Relaxed structures from a DFT study of the Hf adatom on Al-terminated D022 Al3Hf(112)

They can include metastable forms and reference structures, such as a clean host or a free molecule. Learned potentials proposed many of the starting structures, and made any amorphous part.

A slab (Al60Hf21), relaxed in r2SCAN with the first 32 atoms held:
81
Lattice="10.4496 5.5465 0 0 11.093 0 0 0 24" pbc="T T F"
Al 1.949 1.387 6.5
Al 4.562 2.773 6.5
Al 1.949 4.16 6.5
Al 7.174 4.16 6.5
Hf 4.562 5.546 6.5
Hf 9.786 5.546 6.5
Al 1.949 6.933 6.5
Al 7.174 6.933 6.5
Al 4.562 8.32 6.5
Al 9.786 8.32 6.5
Al 1.949 9.706 6.5
Al 7.174 9.706 6.5
Hf 4.562 11.093 6.5
Hf 9.786 11.093 6.5
Al 7.174 12.48 6.5
Al 9.786 13.866 6.5
Hf 0.809 2.773 8.85
Al 3.421 4.16 8.85
Al 0.809 5.546 8.85
Al 6.034 5.546 8.85
Al 3.421 6.933 8.85
Al 8.646 6.933 8.85
Hf 0.809 8.32 8.85
Hf 6.034 8.32 8.85
Al 3.421 9.706 8.85
Al 8.646 9.706 8.85
Al 0.809 11.093 8.85
Al 6.034 11.093 8.85
Al 3.421 12.48 8.85
Al 8.646 12.48 8.85
Hf 6.034 13.866 8.85
Al 8.646 15.253 8.85
Al 10.128 6.953 11.148
Al 10.128 9.687 11.149
Al 10.124 12.502 11.147
Al 10.123 15.23 11.147
Al 2.337 2.773 11.203
Al 4.897 4.146 11.189
Al 4.887 6.94 11.154
Al 2.274 8.32 11.187
Al 7.51 8.32 11.175
Al 4.887 9.7 11.154
Al 4.897 12.494 11.189
Al 7.492 13.866 11.175
Hf 7.534 5.541 11.281
Hf 2.298 5.553 11.277
Hf 2.298 11.086 11.278
Hf 7.533 11.099 11.281
Al 4.173 5.546 13.445
Al 9.459 5.543 13.373
Al 6.376 7.025 13.436
Al 6.376 9.615 13.436
Al 4.173 11.094 13.444
Al 9.459 11.097 13.373
Al 1.2 1.473 13.46
Al 1.2 4.074 13.461
Al 6.411 4.064 13.485
Al 1.192 7.019 13.52
Hf 3.701 8.32 13.546
Al 1.192 9.621 13.519
Al 6.412 12.577 13.485
Hf 8.941 13.866 13.523
Hf 8.927 8.32 13.557
Hf 3.727 2.773 13.686
Hf 7.631 5.583 15.462
Hf 7.631 11.057 15.462
Hf 2.412 5.495 15.612
Hf 2.412 11.144 15.611
Al 1.788 2.773 15.838
Al 10.121 6.849 15.768
Al 4.92 6.955 15.763
Al 4.92 9.685 15.763
Al 10.12 9.791 15.769
Al 10.119 12.453 15.831
Al 10.119 15.279 15.83
Al 5.024 4.393 15.862
Al 2.082 8.32 15.939
Al 7.3 8.32 15.898
Al 5.024 12.247 15.862
Hf 7.302 13.867 16.016
Al 3.788 2.773 17.414

A slab (Al60Hf21), relaxed in r2SCAN with the first 32 atoms held:
81
Lattice="10.4496 5.5465 0 0 11.093 0 0 0 24" pbc="T T F"
Al 1.949 1.387 6.5
Al 4.562 2.773 6.5
Al 1.949 4.16 6.5
Al 7.174 4.16 6.5
Hf 4.562 5.546 6.5
Hf 9.786 5.546 6.5
Al 1.949 6.933 6.5
Al 7.174 6.933 6.5
Al 4.562 8.32 6.5
Al 9.786 8.32 6.5
Al 1.949 9.706 6.5
Al 7.174 9.706 6.5
Hf 4.562 11.093 6.5
Hf 9.786 11.093 6.5
Al 7.174 12.48 6.5
Al 9.786 13.866 6.5
Hf 0.809 2.773 8.85
Al 3.421 4.16 8.85
Al 0.809 5.546 8.85
Al 6.034 5.546 8.85
Al 3.421 6.933 8.85
Al 8.646 6.933 8.85
Hf 0.809 8.32 8.85
Hf 6.034 8.32 8.85
Al 3.421 9.706 8.85
Al 8.646 9.706 8.85
Al 0.809 11.093 8.85
Al 6.034 11.093 8.85
Al 3.421 12.48 8.85
Al 8.646 12.48 8.85
Hf 6.034 13.866 8.85
Al 8.646 15.253 8.85
Al 4.899 4.14 11.15
Al 4.897 12.493 11.15
Al 10.127 12.498 11.143
Al 2.277 2.776 11.19
Al 10.122 6.939 11.181
Al 4.894 6.957 11.156
Al 2.29 8.329 11.189
Al 7.531 8.318 11.186
Al 4.895 9.692 11.153
Al 10.127 9.687 11.151
Al 7.525 13.865 11.164
Al 10.12 15.257 11.172
Hf 7.533 5.546 11.302
Hf 2.314 5.55 11.277
Hf 2.302 11.104 11.278
Hf 7.532 11.089 11.272
Al 1.207 4.071 13.449
Al 4.244 5.549 13.387
Al 1.169 7.045 13.447
Al 6.407 9.61 13.449
Al 4.197 11.087 13.389
Al 9.446 11.085 13.387
Al 1.143 1.488 13.526
Al 6.412 4.041 13.458
Al 9.411 5.558 13.502
Al 6.408 7.046 13.478
Al 1.167 9.62 13.455
Al 6.412 12.547 13.451
Hf 8.925 13.834 13.542
Hf 3.727 2.77 13.56
Hf 3.684 8.321 13.601
Hf 8.939 8.322 13.596
Hf 2.427 5.587 15.458
Hf 7.651 11.047 15.493
Hf 2.405 11.103 15.501
Hf 7.567 5.522 15.557
Al 10.253 9.806 15.733
Al 4.986 12.393 15.746
Al 10.04 15.223 15.72
Al 4.939 4.208 15.759
Al 4.933 6.892 15.775
Al 4.998 9.746 15.759
Al 10.2 12.431 15.764
Al 2.14 2.809 15.897
Al 7.281 13.817 15.879
Al 7.316 8.249 15.999
Al 2.086 8.346 16.037
Hf 10.116 6.897 16.132
Al 1.034 10.43 17.747

A slab (Al60Hf21), relaxed in r2SCAN with the first 32 atoms held:
81
Lattice="10.4496 5.5465 0 0 11.093 0 0 0 24" pbc="T T F"
Al 1.949 1.387 6.5
Al 4.562 2.773 6.5
Al 1.949 4.16 6.5
Al 7.174 4.16 6.5
Hf 4.562 5.546 6.5
Hf 9.786 5.546 6.5
Al 1.949 6.933 6.5
Al 7.174 6.933 6.5
Al 4.562 8.32 6.5
Al 9.786 8.32 6.5
Al 1.949 9.706 6.5
Al 7.174 9.706 6.5
Hf 4.562 11.093 6.5
Hf 9.786 11.093 6.5
Al 7.174 12.48 6.5
Al 9.786 13.866 6.5
Hf 0.809 2.773 8.85
Al 3.421 4.16 8.85
Al 0.809 5.546 8.85
Al 6.034 5.546 8.85
Al 3.421 6.933 8.85
Al 8.646 6.933 8.85
Hf 0.809 8.32 8.85
Hf 6.034 8.32 8.85
Al 3.421 9.706 8.85
Al 8.646 9.706 8.85
Al 0.809 11.093 8.85
Al 6.034 11.093 8.85
Al 3.421 12.48 8.85
Al 8.646 12.48 8.85
Hf 6.034 13.866 8.85
Al 8.646 15.253 8.85
Al 4.902 9.676 11.141
Al 4.894 12.507 11.136
Al 2.261 2.768 11.191
Al 4.891 4.144 11.154
Al 4.896 6.944 11.158
Al 10.131 6.941 11.172
Al 2.303 8.316 11.191
Al 7.542 8.317 11.17
Al 10.128 9.689 11.168
Al 10.121 12.503 11.156
Al 7.524 13.87 11.186
Al 10.118 15.252 11.157
Hf 2.301 5.537 11.286
Hf 7.524 5.543 11.282
Hf 2.314 11.093 11.275
Hf 7.527 11.096 11.286
Al 4.292 11.087 13.339
Al 4.209 5.552 13.411
Al 9.4 5.569 13.429
Al 1.142 9.625 13.438
Al 6.446 9.587 13.442
Al 9.455 11.098 13.407
Al 1.169 1.459 13.5
Hf 3.705 2.759 13.546
Al 1.196 4.057 13.517
Al 6.387 4.065 13.483
Al 1.177 7.021 13.458
Al 6.426 7.029 13.463
Al 6.419 12.598 13.462
Hf 3.697 8.331 13.641
Hf 8.955 8.332 13.562
Hf 8.934 13.888 13.591
Hf 2.5 11.026 15.41
Hf 7.586 5.537 15.524
Hf 2.391 5.575 15.532
Hf 7.627 11.095 15.466
Al 5.067 9.751 15.742
Al 5.007 6.866 15.759
Al 4.953 12.414 15.806
Al 10.133 12.447 15.782
Al 10.151 15.394 15.799
Al 4.88 4.192 15.852
Al 9.945 7.013 15.901
Al 1.951 8.312 15.89
Al 7.352 8.314 15.945
Al 10.143 9.793 15.903
Al 7.258 13.857 15.912
Hf 2.068 2.679 16.069
Al 1.021 11.496 17.681

A slab (Al60Hf21), relaxed in r2SCAN with the first 32 atoms held:
81
Lattice="10.4496 5.5465 0 0 11.093 0 0 0 24" pbc="T T F"
Al 1.949 1.387 6.5
Al 4.562 2.773 6.5
Al 1.949 4.16 6.5
Al 7.174 4.16 6.5
Hf 4.562 5.546 6.5
Hf 9.786 5.546 6.5
Al 1.949 6.933 6.5
Al 7.174 6.933 6.5
Al 4.562 8.32 6.5
Al 9.786 8.32 6.5
Al 1.949 9.706 6.5
Al 7.174 9.706 6.5
Hf 4.562 11.093 6.5
Hf 9.786 11.093 6.5
Al 7.174 12.48 6.5
Al 9.786 13.866 6.5
Hf 0.809 2.773 8.85
Al 3.421 4.16 8.85
Al 0.809 5.546 8.85
Al 6.034 5.546 8.85
Al 3.421 6.933 8.85
Al 8.646 6.933 8.85
Hf 0.809 8.32 8.85
Hf 6.034 8.32 8.85
Al 3.421 9.706 8.85
Al 8.646 9.706 8.85
Al 0.809 11.093 8.85
Al 6.034 11.093 8.85
Al 3.421 12.48 8.85
Al 8.646 12.48 8.85
Hf 6.034 13.866 8.85
Al 8.646 15.253 8.85
Al 4.909 4.125 11.144
Al 4.901 6.951 11.134
Al 2.259 2.772 11.188
Al 10.12 6.944 11.191
Al 2.272 8.327 11.169
Al 7.544 8.318 11.19
Al 4.891 9.695 11.152
Al 10.118 9.697 11.169
Al 4.902 12.489 11.159
Al 10.113 12.493 11.155
Al 7.53 13.859 11.185
Al 10.115 15.256 11.187
Hf 2.317 5.549 11.271
Hf 7.537 5.542 11.3
Hf 2.297 11.101 11.283
Hf 7.527 11.088 11.267
Al 1.188 4.059 13.433
Al 4.247 5.53 13.358
Al 1.169 7.029 13.431
Al 6.4 7.015 13.437
Al 4.153 11.089 13.406
Al 9.407 11.095 13.435
Hf 3.734 2.77 13.524
Al 6.42 4.033 13.479
Al 9.427 5.571 13.528
Hf 3.693 8.297 13.515
Al 1.167 9.608 13.47
Al 6.371 9.626 13.459
Al 6.421 12.522 13.488
Al 1.165 1.497 13.554
Hf 8.909 8.338 13.65
Hf 8.941 13.861 13.588
Hf 2.431 5.536 15.414
Hf 2.365 11.088 15.537
Hf 7.586 5.542 15.585
Hf 7.637 10.997 15.608
Al 4.931 4.185 15.766
Al 4.835 6.846 15.765
Al 6.993 8.254 15.8
Al 4.824 9.764 15.755
Al 10.359 9.816 15.778
Al 4.932 12.4 15.765
Al 10.22 12.428 15.758
Al 10.167 15.275 15.85
Al 2.13 8.288 15.919
Al 7.273 13.822 15.915
Al 2.303 2.764 15.982
Hf 10.158 6.957 16.111
Al 8.684 8.939 17.532

A slab (Al60Hf21), relaxed in r2SCAN with the first 32 atoms held:
81
Lattice="10.4496 5.5465 0 0 11.093 0 0 0 24" pbc="T T F"
Al 1.949 1.387 6.5
Al 4.562 2.773 6.5
Al 1.949 4.16 6.5
Al 7.174 4.16 6.5
Hf 4.562 5.546 6.5
Hf 9.786 5.546 6.5
Al 1.949 6.933 6.5
Al 7.174 6.933 6.5
Al 4.562 8.32 6.5
Al 9.786 8.32 6.5
Al 1.949 9.706 6.5
Al 7.174 9.706 6.5
Hf 4.562 11.093 6.5
Hf 9.786 11.093 6.5
Al 7.174 12.48 6.5
Al 9.786 13.866 6.5
Hf 0.809 2.773 8.85
Al 3.421 4.16 8.85
Al 0.809 5.546 8.85
Al 6.034 5.546 8.85
Al 3.421 6.933 8.85
Al 8.646 6.933 8.85
Hf 0.809 8.32 8.85
Hf 6.034 8.32 8.85
Al 3.421 9.706 8.85
Al 8.646 9.706 8.85
Al 0.809 11.093 8.85
Al 6.034 11.093 8.85
Al 3.421 12.48 8.85
Al 8.646 12.48 8.85
Hf 6.034 13.866 8.85
Al 8.646 15.253 8.85
Al 4.898 9.678 11.146
Al 4.898 12.509 11.146
Al 2.303 2.774 11.192
Al 4.891 4.151 11.172
Al 4.891 6.942 11.172
Al 10.119 6.938 11.154
Al 2.303 8.319 11.192
Al 7.523 8.315 11.176
Al 10.129 9.683 11.153
Al 10.129 12.503 11.153
Al 7.523 13.871 11.176
Al 10.119 15.248 11.154
Hf 2.301 5.546 11.271
Hf 7.53 5.546 11.289
Hf 2.309 11.093 11.281
Hf 7.529 11.093 11.269
Al 4.281 11.093 13.343
Al 1.143 1.514 13.432
Al 4.177 5.546 13.438
Al 9.42 5.547 13.431
Al 1.143 9.579 13.432
Al 6.427 9.595 13.44
Al 9.449 11.093 13.372
Al 6.427 12.591 13.44
Al 1.202 4.085 13.5
Al 6.399 4.073 13.48
Al 1.202 7.008 13.5
Al 6.399 7.02 13.48
Hf 3.699 2.759 13.619
Hf 3.699 8.334 13.619
Hf 8.936 8.325 13.56
Hf 8.936 13.86 13.56
Hf 2.489 11.093 15.333
Hf 7.647 11.093 15.455
Hf 2.404 5.546 15.587
Hf 7.614 5.546 15.554
Al 4.959 4.214 15.798
Al 4.959 6.879 15.798
Al 10.096 6.923 15.778
Al 5.016 9.772 15.758
Al 10.203 9.757 15.773
Al 5.016 12.414 15.758
Al 10.203 12.428 15.773
Al 10.096 15.263 15.778
Al 7.321 8.322 15.925
Al 7.321 13.864 15.925
Al 2.119 2.673 16.104
Al 2.119 8.42 16.104
Hf 1.174 11.093 17.644

A slab (Al60Hf21), relaxed in r2SCAN with the first 32 atoms held:
81
Lattice="10.4496 5.5465 0 0 11.093 0 0 0 24" pbc="T T F"
Al 1.949 1.387 6.5
Al 4.562 2.773 6.5
Al 1.949 4.16 6.5
Al 7.174 4.16 6.5
Hf 4.562 5.546 6.5
Hf 9.786 5.546 6.5
Al 1.949 6.933 6.5
Al 7.174 6.933 6.5
Al 4.562 8.32 6.5
Al 9.786 8.32 6.5
Al 1.949 9.706 6.5
Al 7.174 9.706 6.5
Hf 4.562 11.093 6.5
Hf 9.786 11.093 6.5
Al 7.174 12.48 6.5
Al 9.786 13.866 6.5
Hf 0.809 2.773 8.85
Al 3.421 4.16 8.85
Al 0.809 5.546 8.85
Al 6.034 5.546 8.85
Al 3.421 6.933 8.85
Al 8.646 6.933 8.85
Hf 0.809 8.32 8.85
Hf 6.034 8.32 8.85
Al 3.421 9.706 8.85
Al 8.646 9.706 8.85
Al 0.809 11.093 8.85
Al 6.034 11.093 8.85
Al 3.421 12.48 8.85
Al 8.646 12.48 8.85
Hf 6.034 13.866 8.85
Al 8.646 15.253 8.85
Al 10.113 6.945 11.144
Al 10.113 9.695 11.144
Al 2.331 2.773 11.185
Al 4.887 4.154 11.177
Al 4.891 6.943 11.164
Al 2.288 8.32 11.203
Al 7.514 8.32 11.174
Al 4.891 9.697 11.164
Al 4.886 12.486 11.177
Al 10.127 12.503 11.166
Al 7.506 13.867 11.187
Al 10.127 15.23 11.167
Hf 7.528 5.541 11.284
Hf 2.303 5.557 11.255
Hf 2.303 11.082 11.255
Hf 7.528 11.099 11.284
Al 1.165 1.431 13.401
Al 1.165 4.115 13.4
Al 9.416 5.533 13.403
Al 6.398 7.03 13.447
Al 6.398 9.61 13.447
Al 9.416 11.107 13.403
Al 6.391 4.057 13.466
Al 4.158 5.542 13.455
Al 1.208 6.999 13.522
Al 1.208 9.64 13.522
Al 4.158 11.098 13.455
Al 6.391 12.583 13.466
Hf 3.722 8.32 13.597
Hf 8.944 8.32 13.551
Hf 8.945 13.867 13.556
Hf 3.657 2.773 13.674
Hf 7.6 5.537 15.482
Hf 7.6 11.104 15.482
Al 1.56 2.773 15.598
Hf 2.429 5.391 15.667
Al 5.004 6.897 15.747
Al 5.004 9.743 15.747
Hf 2.43 11.248 15.668
Al 5.065 4.229 15.83
Al 9.992 6.801 15.829
Al 9.991 9.838 15.829
Al 5.065 12.411 15.83
Al 10.135 12.436 15.807
Al 10.135 15.297 15.807
Al 2.026 8.32 15.931
Al 7.394 8.32 15.976
Al 7.457 13.867 16.036
Hf 3.391 2.774 17.431

A slab (Al60Hf21), relaxed in r2SCAN with the first 32 atoms held:
81
Lattice="10.4496 5.5465 0 0 11.093 0 0 0 24" pbc="T T F"
Al 1.949 1.387 6.5
Al 4.562 2.773 6.5
Al 1.949 4.16 6.5
Al 7.174 4.16 6.5
Hf 4.562 5.546 6.5
Hf 9.786 5.546 6.5
Al 1.949 6.933 6.5
Al 7.174 6.933 6.5
Al 4.562 8.32 6.5
Al 9.786 8.32 6.5
Al 1.949 9.706 6.5
Al 7.174 9.706 6.5
Hf 4.562 11.093 6.5
Hf 9.786 11.093 6.5
Al 7.174 12.48 6.5
Al 9.786 13.866 6.5
Hf 0.809 2.773 8.85
Al 3.421 4.16 8.85
Al 0.809 5.546 8.85
Al 6.034 5.546 8.85
Al 3.421 6.933 8.85
Al 8.646 6.933 8.85
Hf 0.809 8.32 8.85
Hf 6.034 8.32 8.85
Al 3.421 9.706 8.85
Al 8.646 9.706 8.85
Al 0.809 11.093 8.85
Al 6.034 11.093 8.85
Al 3.421 12.48 8.85
Al 8.646 12.48 8.85
Hf 6.034 13.866 8.85
Al 8.646 15.253 8.85
Al 10.117 6.953 11.143
Al 10.117 15.233 11.143
Al 2.307 2.778 11.181
Al 4.896 4.15 11.158
Al 4.896 6.943 11.158
Al 2.307 8.316 11.181
Al 7.525 8.32 11.177
Al 4.899 9.683 11.155
Al 10.127 9.694 11.167
Al 4.899 12.503 11.155
Al 10.127 12.492 11.167
Al 7.526 13.866 11.177
Hf 2.306 5.547 11.277
Hf 7.537 5.547 11.291
Hf 2.3 11.093 11.277
Hf 7.531 11.093 11.275
Al 4.214 5.546 13.419
Al 9.473 5.547 13.389
Al 4.24 11.093 13.359
Al 9.406 11.094 13.424
Al 1.181 1.515 13.455
Al 6.407 4.048 13.459
Al 1.183 4.089 13.481
Al 1.183 7.005 13.481
Al 6.407 7.045 13.459
Al 1.181 9.579 13.455
Al 6.428 9.62 13.485
Al 6.428 12.566 13.485
Hf 3.709 2.777 13.583
Hf 3.709 8.316 13.582
Hf 8.944 8.316 13.563
Hf 8.944 13.87 13.564
Hf 2.425 11.094 15.414
Hf 2.414 5.547 15.543
Hf 7.637 5.546 15.46
Hf 7.62 11.093 15.552
Al 4.978 4.218 15.777
Al 4.978 6.875 15.777
Al 10.15 6.871 15.78
Al 4.98 9.724 15.774
Al 10.193 9.761 15.792
Al 10.194 12.428 15.792
Al 4.98 12.46 15.776
Al 10.151 15.317 15.779
Al 2.111 2.73 16.022
Al 7.374 8.297 15.953
Al 2.115 8.365 16.024
Al 7.373 13.889 15.952
Hf 3.586 11.088 17.785
